Relaxed structures from a DFT study of gaseous LuBr; name: lutetium monobromide

They can include metastable forms and fragments. An ion may have rearranged or come apart. Learned potentials proposed many of the starting structures.

The neutral form of LuBr (1 Br and 1 Lu atoms, singlet), relaxed in ωB97X-D3(BJ):
2
pbc="F F F"
Lu -0.17 -0.439 -1.166
Br 0.17 0.439 1.166

The cation of LuBr (1 Br and 1 Lu atoms, charge +1, doublet), relaxed in ωB97X-D3(BJ):
2
pbc="F F F"
Lu -0.142 -0.438 -1.116
Br 0.142 0.438 1.116

The anion of LuBr (1 Br and 1 Lu atoms, charge -1, doublet), relaxed in ωB97X-D3(BJ):
2
pbc="F F F"
Lu -0.16 -0.47 -1.193
Br 0.16 0.47 1.193
